Relaxed structures from a DFT study of these cases:
- (cyclopentadienyl)tris(dimethylamido)hafnium adsorbed on a full inhibitor layer of methanesulfonic acid (bound by MeSO3H → CH3SO3* + ½ H2; 5.4 per nm²) on bare Cu(111)
- the reaction HfCp(NMe2)3 → Hf(C5H5)(NMe2)2* + NMe2* (HfCp(NMe2)3 = (cyclopentadienyl)tris(dimethylamido)hafnium) at a full inhibitor layer of methanesulfonic acid (bound by MeSO3H → CH3SO3* + ½ H2; 5.4 per nm²) on bare Cu(111)
- the reaction HfCp(NMe2)3 → C11H22HfN3* + H* (by C-H scission; HfCp(NMe2)3 = (cyclopentadienyl)tris(dimethylamido)hafnium) at a full inhibitor layer of methanesulfonic acid (bound by MeSO3H → CH3SO3* + ½ H2; 5.4 per nm²) on bare Cu(111)
- the reaction [CH3O3S]* + HfCp(NMe2)3 → NMe2* + [CH3O3S]Hf(C5H5)(NMe2)2 (HfCp(NMe2)3 = (cyclopentadienyl)tris(dimethylamido)hafnium) at a full inhibitor layer of methanesulfonic acid (bound by MeSO3H → CH3SO3* + ½ H2; 5.4 per nm²) on bare Cu(111)
- (cyclopentadienyl)tris(dimethylamido)hafnium adsorbed on a full inhibitor layer of methanesulfonic acid (bound by MeSO3H → CH3SO3* + ½ H2; 5.4 per nm²), less one molecule per cell, on bare Cu(111)
- the reaction HfCp(NMe2)3 → C11H22HfN3* + H* (by C-H scission; HfCp(NMe2)3 = (cyclopentadienyl)tris(dimethylamido)hafnium) at a full inhibitor layer of methanesulfonic acid (bound by MeSO3H → CH3SO3* + ½ H2; 5.4 per nm²), less one molecule per cell, on bare Cu(111)
- the reaction [CH3O3S]* + HfCp(NMe2)3 → NMe2* + [CH3O3S]Hf(C5H5)(NMe2)2* (HfCp(NMe2)3 = (cyclopentadienyl)tris(dimethylamido)hafnium) at a full inhibitor layer of methanesulfonic acid (bound by MeSO3H → CH3SO3* + ½ H2; 5.4 per nm²), less one molecule per cell, on bare Cu(111)
- the reaction HfCp(NMe2)3 → Hf(C5H5)(NMe2)2* + NMe2* (HfCp(NMe2)3 = (cyclopentadienyl)tris(dimethylamido)hafnium) at a full inhibitor layer of methanesulfonic acid (bound by MeSO3H → CH3SO3* + ½ H2; 5.4 per nm²), less one molecule per cell, on bare Cu(111)

They can include metastable forms and reference structures, such as a clean host or a free molecule. Learned potentials proposed many of the starting structures, and made any amorphous part.

A slab (C18Cu108H44HfN3O21S7), relaxed in r2SCAN+rVV10 with the first 54 atoms held:
202
Lattice="13.0813 0 0 -6.5407 11.3288 0 0 0 30" pbc="T T F"
Cu 2.907 0 6
Cu 7.267 0 6
Cu 11.628 0 6
Cu 0.727 1.259 6
Cu 5.087 1.259 6
Cu 9.448 1.259 6
Cu -1.454 2.518 6
Cu 2.907 2.518 6
Cu 7.267 2.518 6
Cu 0.727 3.776 6
Cu 5.087 3.776 6
Cu 9.448 3.776 6
Cu -1.454 5.035 6
Cu 2.907 5.035 6
Cu 7.267 5.035 6
Cu -3.634 6.294 6
Cu 0.727 6.294 6
Cu 5.087 6.294 6
Cu -1.454 7.553 6
Cu 2.907 7.553 6
Cu 7.267 7.553 6
Cu -3.634 8.811 6
Cu 0.727 8.811 6
Cu 5.087 8.811 6
Cu -5.814 10.07 6
Cu -1.453 10.07 6
Cu 2.907 10.07 6
Cu 1.454 0 8.056
Cu 5.814 0 8.056
Cu 10.174 0 8.056
Cu -0.727 1.259 8.056
Cu 3.634 1.259 8.056
Cu 7.994 1.259 8.056
Cu 1.454 2.518 8.056
Cu 5.814 2.518 8.056
Cu 10.174 2.518 8.056
Cu -0.727 3.776 8.056
Cu 3.634 3.776 8.056
Cu 7.994 3.776 8.056
Cu -2.907 5.035 8.056
Cu 1.454 5.035 8.056
Cu 5.814 5.035 8.056
Cu -0.727 6.294 8.056
Cu 3.634 6.294 8.056
Cu 7.994 6.294 8.056
Cu -2.907 7.553 8.056
Cu 1.454 7.553 8.056
Cu 5.814 7.553 8.056
Cu -5.087 8.811 8.056
Cu -0.727 8.811 8.056
Cu 3.634 8.811 8.056
Cu -2.907 10.07 8.056
Cu 1.454 10.07 8.056
Cu 5.814 10.07 8.056
Cu 8.719 0.005 10.146
Cu 6.524 1.223 10.111
Cu 2.151 1.253 10.082
Cu 10.887 1.273 10.096
Cu -0.046 2.473 10.114
Cu 4.374 2.487 10.106
Cu 8.719 2.519 10.09
Cu 10.874 3.748 10.114
Cu 2.192 3.776 10.065
Cu 6.532 3.771 10.098
Cu -0.002 5.037 10.062
Cu 4.344 5.012 10.134
Cu 8.728 5.001 10.132
Cu -2.199 6.273 10.111
Cu 6.533 6.267 10.126
Cu -0.011 7.527 10.128
Cu 4.344 7.534 10.14
Cu 8.704 7.525 10.12
Cu -2.185 8.774 10.096
Cu 2.192 8.79 10.121
Cu 6.519 8.783 10.105
Cu -4.364 10.041 10.072
Cu 0.018 10.059 10.089
Cu 4.352 10.065 10.07
Cu -6.534 11.324 10.088
Cu -2.185 11.323 10.085
Cu 2.172 6.282 10.188
Cu 11.684 0.035 12.038
Cu 7.255 2.479 12.03
Cu 0.736 3.708 11.99
Cu -1.457 10.059 12.044
Cu 2.893 0 12.063
Cu 9.48 1.276 12.131
Cu 2.895 2.489 12.055
Cu -1.446 5.005 12.063
Cu 7.275 4.982 12.116
Cu 5.036 6.266 12.128
Cu 9.453 6.254 12.115
Cu 7.208 7.556 12.133
Cu 0.725 8.817 12.076
Cu 5.089 8.837 12.125
Cu -3.641 8.874 12.105
Cu 2.937 10.092 12.119
Cu 7.257 10.084 12.081
Cu 7.286 0.009 12.19
Cu 0.759 1.237 12.237
Cu 5.045 1.203 12.207
Cu 5.064 3.682 12.151
Cu 2.867 4.958 12.219
Cu 0.686 6.206 12.206
Cu -1.5 7.541 12.181
Cu 2.877 7.514 12.239
Cu -1.387 2.566 12.36
H 9.191 3.888 13.271
N 10.284 2.143 13.668
O 4.271 9.725 13.853
Cu -0.233 4.299 14.012
O 0.659 8.839 14.036
C 9.537 3.299 14.121
O 5.08 6.06 14.136
O -3.672 6.436 14.139
O -3.755 8.902 14.146
O 7.238 0.273 14.203
O 7.224 4.866 14.203
O 7.285 7.624 14.243
O 4.897 0.941 14.256
O 1.541 1.108 14.327
O 5.155 3.636 14.341
O 0.572 6.405 14.334
O 3.029 7.716 14.304
O 2.504 4.531 14.362
O -1.446 7.721 14.423
H 11.327 0.538 14.579
S 5.823 4.903 14.641
S -4.372 7.644 14.596
H 8.665 2.99 14.71
H 10.155 3.968 14.737
S -0.016 7.721 14.706
C 10.671 1.369 14.832
S 3.588 8.918 14.94
S 6.026 0.387 15.043
O 6.794 10.527 15.158
H 9.793 0.967 15.357
S 1.083 0.33 15.486
H 11.215 2.026 15.54
H 3.229 2.254 15.531
H 5.621 7.878 15.461
H 6.833 2.481 15.744
O 2.693 9.727 15.723
H -3.473 10.427 15.657
O 0.698 3.811 15.807
S 2.143 4.312 15.751
O -0.905 10.544 15.786
H -1.538 5.287 15.976
C 4.84 8.358 16.038
C 6.515 1.579 16.258
C 3.116 2.971 16.339
C -4.038 11.053 16.343
C 5.87 5.147 16.39
C -4.241 7.616 16.352
C 0.27 7.93 16.425
O 0.423 1.232 16.483
H 4.084 3.373 16.607
H 6.452 6.049 16.56
H -3.223 7.911 16.602
H 0.333 8.996 16.605
H 5.225 9.22 16.569
H 3.119 0.546 16.685
H 4.851 5.296 16.744
O 2.351 5.412 16.667
H 8.654 6.598 16.687
H 1.199 7.414 16.655
H 4.338 7.662 16.711
H 7.343 1.128 16.804
H 8.111 8.316 16.758
H 5.676 1.772 16.923
H 9.621 3.642 16.88
H 6.347 4.293 16.867
H 4.996 11.253 16.921
C -1.644 4.928 16.993
H -0.572 7.489 16.951
H 2.61 2.573 17.216
H -4.405 10.484 17.195
C 10.417 4.076 17.468
Hf -0.433 2.775 17.667
H 0.118 5.808 18.021
C 4.848 11.241 17.998
C -0.785 5.225 18.078
H 3.793 10.989 18.18
H 5.45 10.412 18.415
N 11.752 1.174 18.598
C 10.62 3.883 18.853
H 1.16 0.738 19.011
N 1.15 2.846 18.957
H 2.763 1.488 19.19
C -1.305 4.587 19.231
H 1.509 4.905 19.244
C 1.693 1.585 19.44
H 2.931 3.886 19.384
H 10.011 3.265 19.493
C 1.852 3.938 19.597
C 11.454 1.14 20.013
H 10.374 1.039 20.213
H -0.87 4.616 20.219
H 11.943 0.276 20.489
H 1.618 1.52 20.536
H 11.813 2.035 20.523
H 1.74 3.895 20.692

A slab (C18Cu108H44HfN3O21S7), relaxed in r2SCAN+rVV10 with the first 54 atoms held:
202
Lattice="13.0813 0 0 -6.5407 11.3288 0 0 0 30" pbc="T T F"
Cu 2.907 0 6
Cu 7.267 0 6
Cu 11.628 0 6
Cu 0.727 1.259 6
Cu 5.087 1.259 6
Cu 9.448 1.259 6
Cu -1.454 2.518 6
Cu 2.907 2.518 6
Cu 7.267 2.518 6
Cu 0.727 3.776 6
Cu 5.087 3.776 6
Cu 9.448 3.776 6
Cu -1.454 5.035 6
Cu 2.907 5.035 6
Cu 7.267 5.035 6
Cu -3.634 6.294 6
Cu 0.727 6.294 6
Cu 5.087 6.294 6
Cu -1.454 7.553 6
Cu 2.907 7.553 6
Cu 7.267 7.553 6
Cu -3.634 8.811 6
Cu 0.727 8.811 6
Cu 5.087 8.811 6
Cu -5.814 10.07 6
Cu -1.453 10.07 6
Cu 2.907 10.07 6
Cu 1.454 0 8.056
Cu 5.814 0 8.056
Cu 10.174 0 8.056
Cu -0.727 1.259 8.056
Cu 3.634 1.259 8.056
Cu 7.994 1.259 8.056
Cu 1.454 2.518 8.056
Cu 5.814 2.518 8.056
Cu 10.174 2.518 8.056
Cu -0.727 3.776 8.056
Cu 3.634 3.776 8.056
Cu 7.994 3.776 8.056
Cu -2.907 5.035 8.056
Cu 1.454 5.035 8.056
Cu 5.814 5.035 8.056
Cu -0.727 6.294 8.056
Cu 3.634 6.294 8.056
Cu 7.994 6.294 8.056
Cu -2.907 7.553 8.056
Cu 1.454 7.553 8.056
Cu 5.814 7.553 8.056
Cu -5.087 8.811 8.056
Cu -0.727 8.811 8.056
Cu 3.634 8.811 8.056
Cu -2.907 10.07 8.056
Cu 1.454 10.07 8.056
Cu 5.814 10.07 8.056
Cu 8.734 0.011 10.117
Cu 6.517 1.233 10.104
Cu 2.157 1.255 10.099
Cu 10.885 1.261 10.073
Cu -0.041 2.485 10.116
Cu 4.35 2.478 10.127
Cu 8.71 2.524 10.093
Cu 2.177 3.754 10.061
Cu 6.516 3.775 10.098
Cu 10.868 3.755 10.107
Cu -0.007 5.029 10.068
Cu 4.349 5.009 10.118
Cu 8.71 5.003 10.114
Cu -2.2 6.272 10.078
Cu 2.165 6.28 10.145
Cu 6.537 6.281 10.135
Cu 0.002 7.525 10.099
Cu 4.35 7.523 10.129
Cu 8.708 7.533 10.125
Cu -2.18 8.791 10.121
Cu 2.195 8.796 10.1
Cu 6.538 8.798 10.143
Cu -4.375 10.033 10.117
Cu 0.006 10.064 10.1
Cu 4.362 10.058 10.06
Cu -6.512 11.32 10.115
Cu -2.171 11.301 10.117
Cu 11.658 0.009 12.011
Cu 7.237 2.489 12.035
Cu 0.686 3.757 12.038
Cu -1.45 4.989 12.039
Cu 2.895 0.012 12.061
Cu 7.332 0.021 12.118
Cu 9.463 1.308 12.129
Cu 2.849 4.957 12.143
Cu 7.275 4.983 12.109
Cu 9.475 6.242 12.071
Cu 5.03 6.264 12.143
Cu -1.439 7.5 12.109
Cu 0.741 8.795 12.064
Cu 5.073 8.819 12.106
Cu 2.913 10.078 12.095
Cu 5.043 1.204 12.222
Cu 0.743 1.282 12.242
Cu -1.443 2.527 12.192
Cu 2.859 2.517 12.158
Cu 5.035 3.68 12.155
Cu 0.715 6.236 12.221
Cu 2.863 7.5 12.181
Cu 7.227 7.558 12.171
Cu -3.612 8.859 12.151
Cu -1.419 10.018 12.158
Cu -5.825 10.098 12.226
H 9.304 3.986 13.382
N 10.356 2.188 13.623
O 3.913 9.786 13.875
O -0.21 6.7 14.017
Cu 1.824 3.764 14.07
O 7.197 4.819 14.15
O -3.533 6.269 14.075
O 7.462 0.206 14.188
C 9.664 3.34 14.181
O 5.025 5.963 14.166
O 2.811 7.666 14.223
O -3.474 8.693 14.228
O -0.82 9.809 14.207
O 5.156 3.532 14.308
O 7.463 7.538 14.251
H 11.337 0.486 14.403
O 5.114 0.834 14.409
O 0.807 1.384 14.44
O 6.885 10.321 14.408
S 5.804 4.802 14.627
S -4.193 7.468 14.611
C 10.783 1.358 14.741
S -0.408 11.139 14.691
H 8.798 3.016 14.774
H 10.328 3.929 14.827
H -3.465 11.085 14.804
S 3.356 8.853 14.913
O 0.075 4.478 15.002
S 0.807 0.13 15.2
H 5.498 7.929 15.169
H 9.909 0.991 15.3
S -0.252 5.892 15.283
H 11.421 1.946 15.411
C -4.087 11.124 15.695
O 2.803 3.885 15.826
C 4.768 8.367 15.841
O 2.426 9.484 15.813
H 1.986 6.3 15.885
O -1.491 6.054 16.001
H -4.07 10.163 16.203
H 2.762 0.599 16.349
C 1.02 6.525 16.324
H 5.169 9.261 16.312
C 5.905 4.992 16.373
C -4.126 7.342 16.365
H 0.88 7.601 16.404
C -0.253 11.007 16.44
O 0.022 0.225 16.468
H 4.414 1.907 16.528
H 6.394 5.947 16.556
H 8.684 6.321 16.629
H 4.429 7.649 16.589
H 0.518 10.264 16.633
H -3.099 7.525 16.672
H 6.589 0.651 16.825
H 6.499 4.173 16.775
H 4.893 4.998 16.771
H 8.25 8.06 16.782
H -1.218 10.706 16.844
O 1.488 2.335 17.138
H -0.906 3.93 17.138
S 2.606 3.302 17.162
H 0.912 6.03 17.287
H 4.158 10.918 17.345
C 4.068 2.332 17.471
H 10.186 2.205 17.608
H 4.821 2.992 17.891
C -1.105 3.445 18.08
H 3.815 1.565 18.201
O 2.533 4.285 18.217
C 10.927 2.528 18.327
H 4.016 9.438 18.292
Hf -0.052 1.206 18.437
C 4.215 10.515 18.359
H -4.939 10.421 18.638
H 3.372 10.946 18.931
N 5.493 10.79 18.979
H -3.363 11.087 19.127
C -0.346 3.565 19.265
H 0.551 4.154 19.376
C -4.413 10.96 19.436
N 1.479 0.898 19.725
C 11.032 2.09 19.669
H 10.387 1.377 20.159
C -0.931 2.725 20.245
H 5.398 9.123 20.271
C 5.515 10.217 20.305
H -4.411 10.294 20.312
H 3.213 1.713 20.604
C 2.138 1.591 20.804
H 6.448 10.447 20.819
H 1.719 2.586 20.94
H 4.689 10.597 20.934
H -0.58 2.579 21.255
H 2.051 1.039 21.752

A slab (C18Cu108H44HfN3O21S7), relaxed in r2SCAN+rVV10 with the first 54 atoms held:
202
Lattice="13.0813 0 0 -6.5407 11.3288 0 0 0 30" pbc="T T F"
Cu 2.907 0 6
Cu 7.267 0 6
Cu 11.628 0 6
Cu 0.727 1.259 6
Cu 5.087 1.259 6
Cu 9.448 1.259 6
Cu -1.454 2.518 6
Cu 2.907 2.518 6
Cu 7.267 2.518 6
Cu 0.727 3.776 6
Cu 5.087 3.776 6
Cu 9.448 3.776 6
Cu -1.454 5.035 6
Cu 2.907 5.035 6
Cu 7.267 5.035 6
Cu -3.634 6.294 6
Cu 0.727 6.294 6
Cu 5.087 6.294 6
Cu -1.454 7.553 6
Cu 2.907 7.553 6
Cu 7.267 7.553 6
Cu -3.634 8.811 6
Cu 0.727 8.811 6
Cu 5.087 8.811 6
Cu -5.814 10.07 6
Cu -1.453 10.07 6
Cu 2.907 10.07 6
Cu 1.454 0 8.056
Cu 5.814 0 8.056
Cu 10.174 0 8.056
Cu -0.727 1.259 8.056
Cu 3.634 1.259 8.056
Cu 7.994 1.259 8.056
Cu 1.454 2.518 8.056
Cu 5.814 2.518 8.056
Cu 10.174 2.518 8.056
Cu -0.727 3.776 8.056
Cu 3.634 3.776 8.056
Cu 7.994 3.776 8.056
Cu -2.907 5.035 8.056
Cu 1.454 5.035 8.056
Cu 5.814 5.035 8.056
Cu -0.727 6.294 8.056
Cu 3.634 6.294 8.056
Cu 7.994 6.294 8.056
Cu -2.907 7.553 8.056
Cu 1.454 7.553 8.056
Cu 5.814 7.553 8.056
Cu -5.087 8.811 8.056
Cu -0.727 8.811 8.056
Cu 3.634 8.811 8.056
Cu -2.907 10.07 8.056
Cu 1.454 10.07 8.056
Cu 5.814 10.07 8.056
Cu 2.184 1.233 10.137
Cu 10.879 1.242 10.146
Cu 6.548 1.263 10.093
Cu 0.002 2.513 10.104
Cu 4.338 2.503 10.094
Cu 8.721 2.495 10.078
Cu -2.155 3.757 10.101
Cu 2.174 3.754 10.112
Cu 6.543 3.755 10.13
Cu 0 5.016 10.14
Cu 4.352 5.002 10.117
Cu 8.696 5.024 10.065
Cu -2.168 6.276 10.1
Cu 2.168 6.257 10.101
Cu 6.527 6.279 10.122
Cu -0.02 7.526 10.1
Cu 4.356 7.519 10.068
Cu 8.692 7.568 10.106
Cu -2.204 8.797 10.146
Cu 2.172 8.814 10.084
Cu 6.532 8.797 10.084
Cu -4.352 10.071 10.133
Cu -0.023 10.057 10.076
Cu 4.327 10.058 10.106
Cu -2.199 11.3 10.099
Cu 2.191 11.317 10.137
Cu 6.512 11.322 10.084
Cu 5.099 1.246 12.049
Cu 9.481 3.812 12.007
Cu 9.43 6.299 12.027
Cu 0.725 1.226 12.096
Cu 11.648 2.472 12.149
Cu 5.081 3.682 12.119
Cu 7.286 5.041 12.136
Cu 0.754 6.306 12.133
Cu 5.012 6.284 12.115
Cu 2.891 7.547 12.052
Cu 0.717 8.795 12.059
Cu 5.045 8.771 12.053
Cu -1.45 10.061 12.134
Cu 7.24 10.079 12.068
Cu 5.049 11.243 12.133
Cu 0.703 11.302 12.069
Cu 9.447 1.261 12.237
Cu 2.894 2.482 12.168
Cu 7.319 2.511 12.195
Cu 0.729 3.755 12.168
Cu -1.455 5.007 12.181
Cu 2.89 5.007 12.163
Cu -1.498 7.565 12.154
Cu 7.211 7.555 12.159
Cu -3.689 8.807 12.198
Cu 2.858 10.02 12.239
Cu 2.908 0.011 12.255
N 8.571 2.202 13.754
H 9.584 4.129 13.819
O 2.147 3.736 13.908
O -0.986 10.505 14.036
O -0.625 1.87 14.053
O 4.854 6.019 14.122
O 5.136 3.602 14.213
O 7.093 5.024 14.198
O 0.693 6.425 14.15
O -1.453 7.577 14.225
O 6.895 7.793 14.172
O -4.078 8.969 14.194
O 2.59 10.206 14.231
O 5.452 10.814 14.187
O 3.367 0.19 14.311
O -1.392 5.151 14.304
H 7.309 0.62 14.396
C 9.327 3.246 14.444
S 5.684 4.909 14.609
H 9.314 6.242 14.735
S -0.686 6.395 14.671
C 7.84 1.483 14.79
H 10.266 2.872 14.842
H 2.972 7.412 14.827
S 12.199 0.724 14.95
S 8.027 8.221 15.019
S -1.915 11.144 15.012
H 4.436 8.389 15.215
H 1.365 0.255 15.304
H 7.11 2.143 15.267
H 8.73 3.677 15.254
S 2.023 3.942 15.426
C 3.425 8.118 15.522
H 8.524 1.109 15.563
C 8.899 6.788 15.58
S 2.434 9.56 15.554
O 5.217 0.909 15.733
H -2.352 8.957 15.724
H 2.724 1.727 15.804
O 2.6 5.205 15.83
O 11.089 1.018 15.865
H 4.05 2.853 15.949
O 0.662 3.701 15.857
O 1.073 9.204 15.864
C 0.526 0.513 15.951
H 8.222 6.157 16.147
C 3.008 2.698 16.183
H -3.389 7.161 16.222
O 7.606 8.915 16.211
C -2.246 9.908 16.228
C 5.659 5.019 16.363
C -0.55 6.485 16.417
H 0.675 1.463 16.455
H -1.748 3.545 16.53
H 3.416 7.673 16.516
H 6.097 5.98 16.632
H -0.073 7.441 16.633
O 3.054 10.411 16.6
H -6.207 11.02 16.636
H 4.613 4.986 16.666
H 0.065 5.644 16.726
H 6.23 4.184 16.77
H -1.545 6.409 16.849
H -3.15 10.181 16.77
H -1.371 9.91 16.876
H 2.819 2.779 17.254
H 5.288 9.737 17.419
C 11.024 3.234 17.516
H 8.869 3.769 17.588
Hf 10.086 0.81 17.852
H 6.195 1.271 17.965
C 9.728 3.325 18.069
H 0.335 10.28 18.097
H -0.177 2.389 18.335
H 7.33 2.565 18.349
N 8.132 0.618 18.468
C -1.225 2.611 18.465
C 5.231 9.687 18.507
C 7.036 1.551 18.614
H 4.829 8.692 18.762
H 1.911 9.883 18.784
C 1.106 10.615 18.803
H 6.26 9.729 18.895
N 4.402 10.741 19.055
C 9.779 2.805 19.392
C 11.091 2.368 19.631
H 6.659 1.57 19.651
H 0.662 10.616 19.81
H 8.954 2.746 20.085
H 11.454 1.911 20.538
C 4.3 10.635 20.49
H 3.97 9.626 20.78
H 10.109 0.013 20.883
H 5.263 10.815 20.996

A slab (C18Cu108H44HfN3O21S7), relaxed in r2SCAN+rVV10 with the first 54 atoms held:
202
Lattice="13.0813 0 0 -6.5407 11.3288 0 0 0 30" pbc="T T F"
Cu 2.907 0 6
Cu 7.267 0 6
Cu 11.628 0 6
Cu 0.727 1.259 6
Cu 5.087 1.259 6
Cu 9.448 1.259 6
Cu -1.454 2.518 6
Cu 2.907 2.518 6
Cu 7.267 2.518 6
Cu 0.727 3.776 6
Cu 5.087 3.776 6
Cu 9.448 3.776 6
Cu -1.454 5.035 6
Cu 2.907 5.035 6
Cu 7.267 5.035 6
Cu -3.634 6.294 6
Cu 0.727 6.294 6
Cu 5.087 6.294 6
Cu -1.454 7.553 6
Cu 2.907 7.553 6
Cu 7.267 7.553 6
Cu -3.634 8.811 6
Cu 0.727 8.811 6
Cu 5.087 8.811 6
Cu -5.814 10.07 6
Cu -1.453 10.07 6
Cu 2.907 10.07 6
Cu 1.454 0 8.056
Cu 5.814 0 8.056
Cu 10.174 0 8.056
Cu -0.727 1.259 8.056
Cu 3.634 1.259 8.056
Cu 7.994 1.259 8.056
Cu 1.454 2.518 8.056
Cu 5.814 2.518 8.056
Cu 10.174 2.518 8.056
Cu -0.727 3.776 8.056
Cu 3.634 3.776 8.056
Cu 7.994 3.776 8.056
Cu -2.907 5.035 8.056
Cu 1.454 5.035 8.056
Cu 5.814 5.035 8.056
Cu -0.727 6.294 8.056
Cu 3.634 6.294 8.056
Cu 7.994 6.294 8.056
Cu -2.907 7.553 8.056
Cu 1.454 7.553 8.056
Cu 5.814 7.553 8.056
Cu -5.087 8.811 8.056
Cu -0.727 8.811 8.056
Cu 3.634 8.811 8.056
Cu -2.907 10.07 8.056
Cu 1.454 10.07 8.056
Cu 5.814 10.07 8.056
Cu 13.06 0.012 10.094
Cu 10.869 1.249 10.091
Cu 6.523 1.261 10.118
Cu 0.018 2.505 10.11
Cu 4.343 2.5 10.128
Cu 8.703 2.499 10.08
Cu 6.54 3.747 10.147
Cu -2.176 3.777 10.074
Cu 2.178 3.758 10.108
Cu -0.004 5.013 10.139
Cu 4.361 5.015 10.123
Cu 8.695 5.037 10.096
Cu -2.186 6.274 10.126
Cu 2.174 6.263 10.098
Cu 6.529 6.276 10.132
Cu -0.018 7.523 10.09
Cu 4.356 7.526 10.08
Cu 8.709 7.54 10.103
Cu -2.198 8.788 10.114
Cu 2.18 8.804 10.082
Cu 6.538 8.777 10.08
Cu -4.35 10.059 10.102
Cu -0.023 10.054 10.064
Cu 4.346 10.059 10.096
Cu -2.192 11.321 10.125
Cu 2.194 11.309 10.114
Cu 2.17 1.234 10.153
Cu 11.62 2.518 12.044
Cu 9.477 3.802 12.028
Cu 7.223 10.054 12.032
Cu 0.726 11.262 12.048
Cu 5.076 3.741 12.134
Cu 2.907 5.02 12.143
Cu 7.285 5.033 12.146
Cu 0.771 6.299 12.114
Cu 9.441 6.286 12.131
Cu -1.469 7.544 12.127
Cu 2.905 7.545 12.073
Cu 0.743 8.792 12.056
Cu 5.09 8.805 12.073
Cu -1.432 10.024 12.092
Cu 5.033 11.305 12.092
Cu 0.685 1.232 12.198
Cu 5.094 1.257 12.16
Cu 9.437 1.265 12.165
Cu 2.886 2.479 12.159
Cu 7.3 2.501 12.222
Cu 0.708 3.75 12.172
Cu -1.461 4.988 12.196
Cu 5.045 6.339 12.152
Cu 7.242 7.572 12.175
Cu -3.669 8.806 12.151
Cu 2.889 10.009 12.208
Cu -3.694 11.289 12.194
N 8.455 1.953 13.749
O 2.082 3.694 13.822
O 8.644 7.533 13.9
O 11.244 0.4 14.037
H 9.471 3.831 14.02
O 0.776 6.397 14.133
O -1.281 10.082 14.09
H 7.499 0.081 14.162
O 5.02 1.166 14.235
O 5.013 3.836 14.179
O 7.106 5.051 14.187
O 5.001 6.283 14.229
O -1.394 7.523 14.153
H 6.902 9.905 14.213
O 0.375 1.373 14.283
O -1.309 5.114 14.313
O 3.425 9.301 14.298
O -3.503 11.095 14.305
C 9.159 2.928 14.577
S 5.699 5.055 14.638
S -0.611 6.376 14.64
S -2.072 11.188 14.646
C 7.982 0.926 14.672
S 12.417 0.555 14.919
H 10.056 2.496 15.037
H 8.824 0.528 15.241
C 6.574 10.305 15.179
S 1.972 3.847 15.35
H 7.248 1.345 15.373
H 8.498 3.285 15.374
S 8.549 7.604 15.424
H -3.01 5.777 15.508
H 5.821 9.649 15.596
H 2.29 1.547 15.666
H 3.827 2.473 15.691
O 1.451 9.301 15.738
S 2.89 9.275 15.664
O 0.605 3.79 15.792
O 2.733 4.997 15.79
O 7.16 7.665 15.843
H -5.64 10.397 15.828
H 8.413 5.313 15.89
H 3.074 6.966 15.914
O -3.68 8.645 15.947
C 2.791 2.444 16.019
C 9.172 6.068 16.04
O 11.989 1.061 16.225
C 5.727 4.976 16.393
C -0.467 6.595 16.376
C 3.495 7.825 16.435
H 4.582 7.817 16.358
C -1.855 11.036 16.384
H 0.137 7.496 16.493
O 3.513 10.38 16.492
H -0.778 11.022 16.553
H 6.261 4.065 16.665
H 4.689 4.942 16.716
H 6.242 5.866 16.748
H -2.311 10.091 16.669
H 0.026 5.713 16.778
H -1.459 6.744 16.792
H 4.215 0.547 16.887
H -1.922 3.9 16.961
H 2.706 2.548 17.101
H 9.365 6.221 17.101
H 8.826 3.667 17.474
H 3.168 7.849 17.475
H 6.494 9.334 17.745
H -0.749 2.915 17.801
H 0.863 0.537 17.9
C -1.744 3.345 17.894
H 1.436 9.802 17.851
Hf 10.721 0.325 18.057
N 10.319 2.329 18.101
H 8.233 2.232 18.331
C 9.034 2.969 18.296
C 6.207 10.074 18.478
C 0.166 0.067 18.577
H -1.739 4.071 18.723
C 1.383 10.257 18.834
H 0.376 10.693 18.942
N 2.401 11.268 19.02
H 9.01 3.563 19.224
C 5.295 9.878 19.539
H 1.455 9.463 19.598
C 12.628 0.692 19.68
H 4.73 8.978 19.737
H -0.289 1.705 20.014
C 8.72 0.58 20.304
H 7.715 1.028 20.349
C 5.218 11.076 20.28
H 9.439 1.381 20.486
H 2.245 11.189 21.136
H 4.609 11.242 21.153
